Relaxed point defects in Sr6CaSnB6O18 (R-3)

Each is one defect in a periodic cell, named by the atoms that it adds and removes. Nearby atoms may have rearranged, and its site needn't be the most stable one. Unless it was free, the lattice is the bulk crystal's, which may come from another functional.

One interstitial Br atom (B24BrCa4O72Sn4Sr24, charge +1), loosely relaxed in r2SCAN:
129
Lattice="-6.1546 -10.66 0 6.1546 -10.66 0 0 -7.1067 12.2707" pbc="T T T"
Ca 0.012 -0.052 0.005
Sr -3.082 -13.141 0.207
Sr 0.617 -17.439 0.251
Sr 2.445 -12.101 0.281
O -1.156 -15.578 0.531
O 1.758 -14.605 0.547
O -0.511 -12.525 0.513
B 0.493 -9.214 0.823
B -2.025 -6.505 0.808
B 1.574 -5.658 0.783
O 1.538 -9.942 1.312
O -3.193 -7.001 1.313
O 1.685 -4.391 1.271
O 0.643 -19.627 1.47
Sn 0.017 -14.234 1.54
O -4.949 -12.096 1.508
O 4.35 -11.027 1.466
O 1.884 -6.774 1.514
O -1.171 -5.689 1.496
O -0.605 -8.888 1.567
O -1.504 -18.574 1.726
O 4.508 -13.407 1.764
O -2.967 -10.773 1.829
B -0.466 -19.317 2.206
B 4.625 -12.13 2.229
B -4.126 -11.334 2.289
O -1.761 -13.858 2.501
O 0.546 -15.922 2.587
O 1.17 -12.893 2.586
Sr -2.415 -16.377 2.774
Sr 3.138 -15.424 2.893
Sr -0.623 -11.034 2.855
Ca 0.081 -7.07 2.913
Sr 3.129 -9.62 3.22
Sr 0.559 -3.263 3.226
Sr -3.797 -8.524 3.295
O -0.503 -19.669 3.573
O 4.941 -11.96 3.596
O -4.416 -11.191 3.672
B 0.458 -16.256 3.95
B -2.069 -13.668 3.852
B 1.6 -12.798 3.918
O -1.91 -7.086 4.133
O -3.231 -14.247 4.318
O 1.805 -11.535 4.41
O 1.25 -8.487 4.424
O 1.445 -17.054 4.459
O 0.627 -5.419 4.524
O -1.302 -12.849 4.623
O -1.618 -9.363 4.627
Sn -0.003 -21.35 4.651
O -0.649 -15.897 4.665
O 1.852 -13.923 4.653
O -2.933 -17.815 4.771
O 4.698 -14.927 4.839
B -1.526 -8.02 5.016
B 2.044 -7.684 5.192
B -0.411 -5.005 5.317
O 1.174 -20.026 5.648
O 0.338 -23.093 5.733
O -1.729 -20.908 5.71
Sr -0.585 -18.1 5.886
Sr 3.773 -12.856 5.885
Sr -3.385 -12.385 5.965
Ca 0.001 -14.151 6.098
O -1.268 -7.743 6.32
Sr 3.058 -16.617 6.373
Sr -3.7 -15.773 6.353
Br -1.593 -10.373 6.364
Sr 1.266 -10.177 6.357
O 1.732 -7.553 6.577
O -0.343 -5.237 6.707
B 1.533 -19.939 7.011
B 0.325 -23.421 7.117
B -1.871 -20.668 7.095
O 1.757 -18.669 7.495
O -1.881 -14.491 7.549
O 1.12 -15.612 7.592
O -4.796 -13.531 7.587
O 0.57 -12.291 7.564
O 1.73 -21.073 7.749
O 3.172 -10.529 7.699
Sn 0.029 -7.035 7.669
O -1.048 -19.816 7.763
O -1.722 -16.886 7.795
O 3.155 -14.357 7.832
O -0.749 -23.074 7.864
O -1.682 -11.489 8.065
B -1.569 -15.619 8.282
B 1.985 -14.851 8.332
B -0.481 -12.142 8.393
O 0.478 -8.815 8.587
O 4.45 -17.35 8.7
O -4.842 -16.527 8.729
Sr -0.631 -25.282 9.028
Sr -3.037 -18.802 9.01
Sr 3.503 -19.846 9.095
Ca -0.018 -21.352 9.277
Sr 0.576 -17.436 9.4
Sr -3.109 -13.246 9.542
Sr 2.499 -12.11 9.482
O -1.22 -15.497 9.639
O 1.729 -14.632 9.695
O -0.502 -12.557 9.709
B 0.442 -9.171 9.967
B 4.158 -17.169 10.068
B -4.576 -16.385 10.107
O 2.977 -17.686 10.529
O 1.483 -9.908 10.454
O -4.481 -15.117 10.596
O 1.195 -22.766 10.735
O -1.833 -21.661 10.748
O 0.671 -19.587 10.692
Sn -0.001 -14.261 10.731
O -0.652 -8.843 10.72
O -4.304 -17.504 10.845
O 4.985 -16.39 10.828
O -1.464 -18.506 10.931
O -1.714 -24.054 10.955
O 3.201 -21.463 10.968
B -0.441 -19.266 11.427
B -1.546 -22.794 11.458
B 2.033 -21.966 11.464
O 0.531 -15.966 11.729
O -1.743 -13.902 11.728
O 1.197 -12.914 11.71
Sr 3.084 -15.307 12.015
Sr -0.617 -11.014 11.992
Sr -2.458 -16.383 12.088

One interstitial Br atom (B24BrCa4O72Sn4Sr24, charge +3), loosely relaxed in r2SCAN:
129
Lattice="-6.1546 -10.66 0 6.1546 -10.66 0 0 -7.1067 12.2707" pbc="T T T"
Sr -3.095 -13.106 0.237
Sr 0.621 -17.421 0.266
Sr 2.462 -12.073 0.263
O 1.773 -14.598 0.535
O -0.522 -12.536 0.513
O -1.189 -15.526 0.597
B 0.488 -9.157 0.776
B -2.004 -6.469 0.833
B 1.586 -5.637 0.8
O 1.501 -9.929 1.275
O -3.16 -6.997 1.337
O 1.73 -4.381 1.318
O 4.34 -10.972 1.447
O 0.634 -19.602 1.488
Sn 0.046 -14.21 1.549
O -4.988 -12.087 1.505
O -0.612 -8.821 1.513
O 1.884 -6.768 1.511
O -1.169 -5.655 1.55
O -1.505 -18.526 1.714
O 4.489 -13.356 1.74
O -3.014 -10.755 1.819
B -0.482 -19.277 2.208
B 4.596 -12.078 2.21
B -4.171 -11.317 2.284
O 0.561 -15.892 2.59
O -1.658 -13.725 2.649
O 1.227 -12.874 2.555
Sr -0.578 -11.028 2.647
Sr -2.419 -16.327 2.797
Sr 3.112 -15.309 2.847
Ca 0.08 -7.059 2.923
Sr 3.091 -9.554 3.17
Sr 0.512 -3.237 3.239
Sr -3.8 -8.506 3.286
O -0.539 -19.619 3.58
O 4.88 -11.926 3.585
O -4.478 -11.168 3.667
B -2.092 -13.508 3.942
B 1.608 -12.752 3.902
B 0.479 -16.229 3.951
O -3.222 -14.078 4.412
O 1.81 -11.49 4.383
O -1.548 -9.547 4.429
O 1.226 -8.451 4.444
O -1.792 -7.193 4.424
O 1.46 -17.037 4.455
O 0.656 -5.395 4.524
Sn -0.085 -21.312 4.629
O 1.82 -13.879 4.65
O -0.623 -15.854 4.673
O -1.275 -12.602 4.689
O -2.953 -17.763 4.773
O 4.687 -14.962 4.809
B -1.443 -8.304 5.041
B 2.032 -7.643 5.194
B -0.457 -5.102 5.262
O 1.168 -20.051 5.641
O 0.194 -23.069 5.74
O -1.773 -20.857 5.753
Sr -0.596 -18.072 5.874
Sr 3.749 -12.88 5.884
Sr -3.599 -12.235 5.997
Ca 0.038 -14.176 6.128
Br -1.375 -10.617 6.111
Sr 3.045 -16.686 6.414
Sr -3.696 -15.727 6.373
Sr 1.46 -10.142 6.37
O -1.19 -8.391 6.43
O 1.748 -7.538 6.591
O -0.536 -5.523 6.611
B 1.536 -19.944 6.998
B 0.216 -23.429 7.118
B -1.815 -20.612 7.145
O 1.777 -18.686 7.488
O -1.873 -14.442 7.543
O -4.893 -13.56 7.54
O 0.707 -12.288 7.545
O 1.12 -15.606 7.617
O 1.79 -21.089 7.724
Sn 0.048 -7.133 7.706
O -0.945 -19.771 7.764
O -1.728 -16.834 7.814
O 3.199 -14.428 7.826
O 3.256 -10.431 7.825
O -0.814 -23.069 7.909
O -1.532 -11.433 7.868
B -1.567 -15.566 8.295
B 2.005 -14.842 8.339
B -0.354 -12.123 8.342
O 0.564 -8.878 8.611
O 4.447 -17.476 8.671
O -4.91 -16.495 8.707
Sr -0.661 -25.297 9.042
Sr -2.99 -18.776 9.039
Sr 3.489 -19.848 9.105
Ca -0.004 -21.347 9.292
Sr 0.565 -17.423 9.406
Sr -3.114 -13.25 9.542
Sr 2.559 -12.077 9.505
O -0.507 -12.493 9.645
O -1.236 -15.428 9.652
O 1.738 -14.543 9.682
B 4.147 -17.209 10.035
B 0.481 -9.19 10.003
B -4.6 -16.364 10.083
O 2.96 -17.699 10.496
O 1.508 -9.91 10.53
O -4.49 -15.099 10.579
O 1.191 -22.766 10.734
O 0.671 -19.588 10.696
Sn 0.013 -14.201 10.724
O -0.636 -8.84 10.708
O -1.793 -21.623 10.788
O -4.311 -17.485 10.808
O 4.972 -16.407 10.769
O 3.207 -21.479 10.939
O -1.679 -24.015 11.002
O -1.441 -18.461 10.955
B -0.436 -19.258 11.43
B -1.529 -22.752 11.505
B 2.039 -21.968 11.452
O 0.559 -15.906 11.692
O -1.729 -13.812 11.737
O 1.187 -12.853 11.727
Sr 3.098 -15.294 11.999
Sr -0.625 -10.99 12.011
Sr -2.491 -16.33 12.076
Ca 0.012 -7.133 12.263

One interstitial Br atom (B24BrCa4O72Sn4Sr24, atomic moments summing to 0.9 μB), loosely relaxed in r2SCAN:
129
Lattice="-6.1546 -10.66 0 6.1546 -10.66 0 0 -7.1067 12.2707" pbc="T T T"
Sr 0.552 -17.405 0.238
Sr -3.097 -13.167 0.25
Sr 2.455 -12.121 0.214
O -1.231 -15.517 0.531
O 1.71 -14.592 0.527
O -0.554 -12.542 0.521
B 0.468 -9.222 0.8
B 1.56 -5.648 0.846
B -2.028 -6.492 0.853
O 1.48 -9.986 1.309
O -3.228 -6.957 1.317
O 0.53 -19.569 1.439
O -5.048 -12.153 1.36
O 4.337 -11.071 1.438
O 1.682 -4.389 1.353
O -0.658 -8.902 1.494
Sn -0.013 -14.231 1.572
O 1.836 -6.775 1.557
O -1.174 -5.72 1.58
O -1.6 -18.518 1.744
O -3.081 -10.808 1.678
O 4.476 -13.442 1.777
B -4.276 -11.305 2.123
B -0.567 -19.271 2.212
B 4.599 -12.164 2.225
O 0.539 -15.936 2.57
O -1.744 -13.824 2.607
O 1.179 -12.905 2.582
Sr -0.64 -11.062 2.761
Sr -2.493 -16.366 2.897
Sr 3.131 -15.323 2.885
Ca 0.055 -7.176 2.988
Sr 2.191 -18.991 3.221
Sr 3.104 -9.827 3.248
Sr 0.633 -3.172 3.336
O -4.686 -11.074 3.431
O -0.585 -19.632 3.57
O 4.857 -11.967 3.601
B 1.526 -12.799 3.944
B 0.474 -16.222 3.951
B -2.002 -13.638 3.985
O 1.668 -8.275 4.311
O -1.858 -7.222 4.445
O 1.487 -16.979 4.476
O -3.183 -14.154 4.466
O 1.665 -11.541 4.457
O -0.38 -9.117 4.485
O 0.636 -5.392 4.525
Sn -0.061 -21.329 4.656
O -0.615 -15.864 4.671
O 1.828 -13.926 4.657
O -1.151 -12.893 4.741
O 4.699 -14.898 4.82
Br -2.537 -10.187 4.888
O -2.791 -17.532 5.081
B -1.228 -8.192 5.15
B 2.233 -7.576 5.315
B -0.449 -5.036 5.277
O 0.513 -23.033 5.7
O -1.808 -20.968 5.662
O 0.971 -19.956 5.706
Sr 3.679 -12.821 5.896
Sr -0.573 -18.008 6.002
Ca 0.066 -14.224 6.167
Sr 3.1 -16.763 6.419
Sr -3.034 -12.427 6.399
Sr 0.705 -10.262 6.431
Sr -3.778 -15.687 6.451
O -1.208 -8.199 6.553
O 1.71 -7.581 6.627
O -0.474 -5.381 6.651
B -2.046 -20.693 7.022
B 1.484 -19.94 7.01
B 0.364 -23.382 7.057
O 1.714 -18.688 7.538
O 2.945 -10.52 7.549
O 1.162 -15.685 7.645
O -1.901 -14.463 7.63
O -4.829 -13.536 7.623
O 1.773 -21.087 7.702
O -1.205 -19.885 7.741
O 0.639 -12.477 7.651
Sn 0.013 -7.076 7.702
O -0.752 -23.03 7.758
O 3.168 -14.38 7.837
O -1.757 -16.858 7.906
O -1.449 -11.333 7.942
B -1.597 -15.593 8.374
B 2.007 -14.869 8.357
B -0.448 -12.13 8.408
O 4.418 -17.366 8.707
O -4.94 -16.448 8.72
O 0.508 -8.791 8.687
Sr 3.654 -19.921 8.926
Sr -0.672 -25.249 8.979
Sr -3.084 -18.846 8.991
Ca -0.022 -21.325 9.217
Sr 2.464 -12.081 9.448
Sr 0.6 -17.416 9.474
O -1.225 -15.456 9.717
O 1.741 -14.597 9.709
Sr -3.082 -13.219 9.661
O -0.533 -12.521 9.753
B 0.442 -9.172 10.047
B 4.114 -17.155 10.066
B -4.621 -16.343 10.09
O 2.948 -17.68 10.539
O 1.472 -9.926 10.531
O -4.481 -15.086 10.603
O 1.153 -22.744 10.713
O -1.836 -21.632 10.7
O 0.616 -19.602 10.695
O -4.358 -17.476 10.8
O 4.936 -16.349 10.807
Sn 0.022 -14.209 10.759
O -0.674 -8.856 10.769
O -1.697 -24.019 10.947
O 3.167 -21.455 10.947
O -1.498 -18.496 10.943
B -1.562 -22.75 11.438
B 1.99 -21.941 11.444
B -0.489 -19.276 11.434
O 0.577 -15.927 11.724
O -1.731 -13.868 11.774
O 1.22 -12.877 11.752
Sr 3.064 -15.262 12.044
Sr -2.497 -16.378 12.056
Sr -0.595 -10.988 12.066
Ca 6.114 -17.783 12.246

One interstitial Br atom (B24BrCa4O72Sn4Sr24, charge +2, atomic moments summing to 0.9 μB), loosely relaxed in r2SCAN:
129
Lattice="-6.1546 -10.66 0 6.1546 -10.66 0 0 -7.1067 12.2707" pbc="T T T"
Sr -3.059 -13.243 0.219
Sr 2.467 -12.041 0.227
O -1.205 -15.341 0.431
O 1.719 -14.572 0.536
O -0.543 -12.473 0.525
B -2.049 -6.486 0.843
B 0.531 -9.182 0.861
B 1.531 -5.678 0.874
O 0.557 -19.849 1.27
O 1.57 -9.93 1.339
O -3.215 -7.025 1.317
O -4.923 -12.143 1.444
O 1.606 -4.398 1.365
Sn -0.021 -14.154 1.568
O 4.42 -13.12 1.561
O 4.774 -10.745 1.581
O -0.584 -8.87 1.589
O 1.804 -6.784 1.628
O -1.252 -5.659 1.588
O -1.737 -19.101 1.67
O -2.98 -10.768 1.718
B -0.609 -20.108 2
Br -0.905 -17.551 2.203
B 4.749 -11.998 2.231
B -4.128 -11.322 2.207
O -1.774 -13.804 2.616
O 1.206 -12.862 2.59
O 0.527 -15.752 2.696
Sr 3.059 -15.192 2.815
Sr -0.666 -11.006 2.827
Ca -0.097 -7.13 3.043
Sr 2.205 -19.156 3.245
Sr -3.091 -16.055 3.27
Sr 0.621 -3.122 3.329
O -0.487 -19.966 3.433
Sr 2.986 -9.633 3.445
O 4.946 -12.041 3.597
O -4.423 -11.153 3.575
B -1.997 -13.52 3.981
B 1.527 -12.766 3.958
B 0.409 -16.141 4.065
O 1.394 -16.969 4.513
O -3.189 -13.95 4.527
O 1.683 -11.512 4.473
O -1.941 -7.475 4.473
O 0.74 -5.357 4.507
O 1.101 -8.494 4.567
Sn 0.02 -21.404 4.683
O 4.742 -14.957 4.688
O 1.812 -13.897 4.676
O -1.129 -12.742 4.685
O -2.96 -18.005 4.811
O -0.72 -15.833 4.762
O -1.709 -9.838 4.793
B -1.623 -8.558 5.246
B -0.41 -5.054 5.219
B 1.981 -7.744 5.301
O -1.739 -21.001 5.645
O 1.173 -20.003 5.614
O 0.539 -23.089 5.666
Sr -0.65 -18.086 5.912
Sr 3.696 -12.841 5.909
Sr -3.064 -11.707 5.908
Ca -0.002 -14.167 6.198
Sr 3.063 -16.735 6.362
Sr 0.553 -10.311 6.371
Sr -3.736 -15.577 6.558
O -1.287 -8.383 6.605
O 1.723 -7.469 6.645
O -0.512 -5.433 6.566
B 0.461 -23.395 7.041
B -2.018 -20.725 6.991
B 1.527 -19.88 6.974
O 1.669 -18.622 7.477
O 2.956 -10.533 7.489
O 1.185 -15.643 7.621
O -4.676 -13.476 7.56
O 0.636 -12.446 7.636
Sn -0.028 -7.131 7.63
O -0.658 -23.055 7.742
O 1.81 -21.01 7.696
O -1.174 -19.92 7.707
O -1.809 -14.504 7.677
O 3.193 -14.345 7.846
O -1.732 -16.897 7.872
O -1.507 -11.393 7.893
B 2.023 -14.847 8.345
B -1.531 -15.645 8.383
B -0.469 -12.134 8.378
O -5.008 -16.456 8.646
O 0.529 -8.847 8.618
O 4.419 -17.366 8.672
Sr -0.66 -25.266 8.913
Sr -3.066 -18.869 8.932
Sr 3.66 -19.892 8.953
Ca 0.027 -21.311 9.183
Sr 0.634 -17.425 9.443
Sr -3.037 -13.068 9.424
Sr 2.427 -12.067 9.41
O -1.132 -15.555 9.724
O 1.752 -14.583 9.703
O -0.502 -12.5 9.739
B -4.512 -16.34 9.948
B 4.159 -17.146 10.042
B 0.467 -9.23 9.966
O -4.269 -15.082 10.405
O 2.99 -17.648 10.543
O 1.513 -9.922 10.505
O -1.815 -21.695 10.57
O 1.21 -22.703 10.685
O 0.669 -19.603 10.716
O -4.225 -17.456 10.679
Sn 0.013 -14.218 10.745
O -0.654 -8.926 10.688
O 5.006 -16.363 10.774
O -1.478 -18.55 10.887
O -1.556 -24.05 10.972
O 3.188 -21.386 10.963
B -1.48 -22.751 11.374
B 2.017 -21.893 11.445
B -0.454 -19.269 11.423
O 0.562 -15.923 11.767
O -1.73 -13.832 11.764
O 1.24 -12.927 11.774
Sr 3.026 -15.243 11.919
Sr -2.369 -16.408 11.999
Sr -0.625 -11.027 12.024
Ca 0.167 -7.263 12.036
Sr 0.84 -24.634 12.229

One interstitial Br atom (B48BrCa8O144Sn8Sr48, charge -1), loosely relaxed in r2SCAN:
257
Lattice="12.3091 -7.1067 -6.1354 -12.3091 -7.1067 -6.1354 0 14.2133 -6.1354" pbc="T T T"
B -1.542 -1.454 -16.199
B 2.015 -0.627 -16.214
B -0.445 2.009 -16.223
Ca -0.023 -7.111 -15.305
Ca 6.146 3.548 -15.334
Sr 0.612 -3.212 -15.07
Sr -3.066 1.033 -15.111
Sr 2.482 2.123 -15.104
O 1.749 -0.377 -14.854
O -1.204 -1.295 -14.838
O -0.488 1.697 -14.848
O 2.956 -3.447 -13.984
O -4.478 -0.839 -14.008
O 1.628 4.262 -13.967
O -4.959 2.143 -13.88
O 4.363 3.21 -13.87
O 0.599 -5.377 -13.799
Sn 0.023 -0.001 -13.82
O 4.96 -2.14 -13.736
O -0.535 5.229 -13.659
O -1.531 -4.296 -13.552
O 4.488 0.826 -13.601
O -2.931 3.381 -13.571
B -1.526 -8.582 -13.132
B 2.01 -7.709 -13.104
B -0.521 -5.08 -13.069
B -7.71 2.135 -13.127
B 4.63 2.097 -13.125
B -4.132 2.921 -13.117
B 8.18 2.93 -13.13
B -6.666 5.617 -13.13
B 5.702 5.606 -13.13
O 0.582 -1.694 -12.826
O -1.701 0.435 -12.791
O 1.237 1.271 -12.762
Sr -2.519 -2.065 -12.554
Sr 3.099 -1.054 -12.507
Sr -0.622 3.101 -12.463
Ca 6.149 -3.545 -12.27
Ca -6.094 -3.502 -12.195
Sr -3.169 -6.047 -12.05
Sr -3.703 5.74 -12.102
Ca 0.198 6.818 -12.099
Sr 0.666 -10.325 -12.043
Sr 2.433 -4.976 -11.985
Sr -5.558 0.415 -12.049
Sr 6.8 0.361 -12.029
Sr 3.141 4.523 -11.997
Sr -9.252 4.608 -12.034
Sr 8.608 5.685 -12.041
O -1.11 -8.509 -11.798
O -7.382 2.285 -11.764
O 4.951 2.25 -11.76
O 7.889 3.144 -11.765
O -4.445 3.185 -11.773
O 5.635 5.238 -11.77
O -6.713 5.271 -11.761
O 1.747 -7.53 -11.729
O -0.612 -5.491 -11.717
B 0.485 -2.024 -11.462
B -2.017 0.632 -11.426
B 1.57 1.397 -11.397
O -3.222 0.17 -10.992
O -4.664 7.894 -10.995
O 2.961 -10.577 -10.904
O -4.499 -7.935 -10.944
O 1.462 -2.817 -10.941
O 9.112 0.116 -10.9
O -10.637 2.711 -10.898
O 1.702 2.661 -10.901
O 7.672 7.844 -10.932
O 0.668 -12.513 -10.816
O 7.316 -4.952 -10.796
O -5.029 -4.932 -10.788
O 4.331 -3.868 -10.793
O 6.803 -1.816 -10.797
O -5.68 -1.658 -10.797
O -0.632 -1.641 -10.772
O -11.142 5.678 -10.794
O -1.8 6.703 -10.787
O 10.493 6.763 -10.812
O -4.313 -10.33 -10.672
O 4.955 -9.252 -10.678
Sn 0.013 -7.181 -10.692
O -10.549 0.322 -10.655
O 1.846 0.277 -10.664
O 11.115 1.417 -10.655
Sn -6.167 3.579 -10.732
Sn 6.163 3.554 -10.728
O 0.64 8.829 -10.718
O 5.548 8.936 -10.662
O -1.494 -11.494 -10.592
O -3.22 -3.273 -10.643
O 4.679 -0.724 -10.551
O -1.184 1.39 -10.65
O 1.344 5.558 -10.642
O -9.122 6.968 -10.578
O -6.823 8.904 -10.636
O 4.446 -6.253 -10.523
O -7.839 -0.674 -10.493
O -1.632 4.326 -10.492
O 10.619 4.377 -10.523
O 3.228 7.023 -10.488
B -7.759 -4.951 -10.091
B 4.616 -4.984 -10.05
B 8.164 -4.168 -10.065
B 5.698 -1.488 -10.06
B -4.038 -4.261 -9.988
B -6.77 -1.384 -10.039
B -1.543 5.603 -10.021
B -0.493 9.164 -10.031
B 2.118 6.452 -9.948
O 0.576 -8.904 -9.674
O 1.181 -5.816 -9.681
Sr -0.904 -3.81 -9.702
O -5.647 1.88 -9.71
O 6.678 1.864 -9.703
O 4.436 3.931 -9.694
O -7.905 3.962 -9.703
O -4.958 4.884 -9.716
O 7.359 4.887 -9.737
O -1.629 -7.188 -9.575
O -2.953 -5.325 -9.595
Sr -2.357 -9.444 -9.391
Sr 3.088 -8.19 -9.407
Sr -8.668 1.448 -9.423
Sr 3.716 1.409 -9.427
Sr -3.082 2.459 -9.415
Sr 9.227 2.485 -9.422
Sr -6.8 6.724 -9.447
Sr 5.545 6.763 -9.423
Ca -6.151 -10.639 -9.203
Ca 0.001 -0.015 -9.2
Sr -5.662 -6.735 -9.029
Sr 6.776 -6.738 -8.952
B -2.662 -6.508 -8.966
Sr -9.287 -2.492 -8.98
Sr 3.073 -2.505 -8.984
Sr -3.801 -1.385 -9.04
Sr 8.617 -1.427 -8.954
Sr -3.08 8.159 -9.015
Sr 2.454 9.249 -8.964
Sr 0.614 3.869 -8.922
O 5.003 -4.852 -8.704
O -7.476 -4.814 -8.717
O 7.901 -3.944 -8.699
O -4.545 -3.797 -8.668
O -6.797 -1.763 -8.677
O 5.637 -1.846 -8.698
O -1.198 5.773 -8.664
O -0.579 8.776 -8.667
O 1.775 6.748 -8.621
B -4.61 5.005 -8.355
B 7.688 5.001 -8.373
B 0.554 -9.248 -8.306
B 1.636 -5.694 -8.343
B -5.715 1.528 -8.344
B 6.615 1.507 -8.339
B -8.185 4.17 -8.337
B 4.143 4.169 -8.33
O -3.393 -7.081 -7.988
O 9.106 -7.007 -7.863
O 2.005 -4.462 -7.884
O -10.665 -4.409 -7.893
O 7.633 0.723 -7.874
O 2.968 3.654 -7.857
O -4.461 6.271 -7.865
O 1.49 11.4 -7.876
O -4.69 0.782 -7.845
O -5.572 -8.931 -7.732
O 6.806 -8.936 -7.729
Sn -6.257 -3.493 -7.714
Sn 6.172 -3.538 -7.668
O -11.119 -1.406 -7.713
O 1.193 -1.437 -7.742
O 10.477 -0.334 -7.695
O -1.841 -0.186 -7.745
O 0.618 1.706 -7.71
O 7.962 3.878 -7.653
O -4.952 9.239 -7.739
O 4.325 10.354 -7.737
O -10.504 -6.79 -7.616
O 1.868 -6.837 -7.601
O -1.897 -2.563 -7.618
O 5.522 1.84 -7.596
O -6.828 1.852 -7.618
O -4.34 3.883 -7.62
O 4.96 4.987 -7.605
Sn -0.007 7.107 -7.645
O -0.649 12.464 -7.614
O -7.7 -7.843 -7.48
O 4.688 -7.838 -7.479
O 10.605 -2.726 -7.524
O 3.183 -0.108 -7.478
O -9.158 -0.035 -7.45
O -1.495 2.834 -7.467
O 4.476 7.967 -7.464
O -2.965 10.566 -7.468
Br -0.854 -5.379 -7.292
B -1.627 -1.356 -7.062
B 2.014 -0.631 -7.002
B -0.495 2.04 -6.984
O -5.78 -5.217 -6.647
O 6.694 -5.239 -6.634
O -7.968 -3.128 -6.648
O 4.462 -3.134 -6.622
O 7.389 -2.251 -6.642
O -5.067 -2.219 -6.592
O 0.52 5.415 -6.618
O -1.742 7.484 -6.613
O 1.176 8.435 -6.616
Sr -8.623 -5.692 -6.383
Sr 3.742 -5.687 -6.388
Sr 9.235 -4.603 -6.4
Sr -3.332 -4.395 -6.427
Sr -6.828 -0.322 -6.372
Sr 5.537 -0.341 -6.371
Sr -2.464 4.969 -6.373
Sr 3.066 6.046 -6.365
Sr -0.647 10.295 -6.372
Sr 0.68 -3.219 -5.916
Sr -3.114 1.069 -5.893
Sr 2.448 2.126 -5.906
O -1.223 -1.318 -5.701
O 1.719 -0.412 -5.641
O -0.561 1.681 -5.624
B -5.746 -5.601 -5.292
B 6.647 -5.602 -5.272
B -8.201 -2.933 -5.273
B 4.156 -2.911 -5.267
B -4.693 -2.053 -5.25
B 7.716 -2.103 -5.273
B 0.446 5.047 -5.26
B -2.025 7.722 -5.256
B 1.509 8.551 -5.253
O 2.986 -3.428 -4.786
O -4.523 -0.784 -4.79
O 1.453 4.261 -4.781
O 4.291 3.274 -4.696
Sn -0.031 -0.03 -4.635
O -4.379 -3.165 -4.507
O 4.969 -2.099 -4.521
O -0.659 5.374 -4.523
O -1.525 -4.285 -4.359
O 4.406 0.881 -4.436
O -2.973 3.431 -4.428
O 0.49 -1.721 -3.592
O -1.755 0.353 -3.585
O 1.178 1.266 -3.59
Sr -2.454 -2.158 -3.313
Sr 3.044 -1.047 -3.313
Sr -0.641 3.166 -3.324
B 0.452 -2.071 -2.225
B -2.033 0.597 -2.224
B 1.516 1.424 -2.231
O -1.196 1.395 -1.495
Ca -0.004 -0.013 -0.017
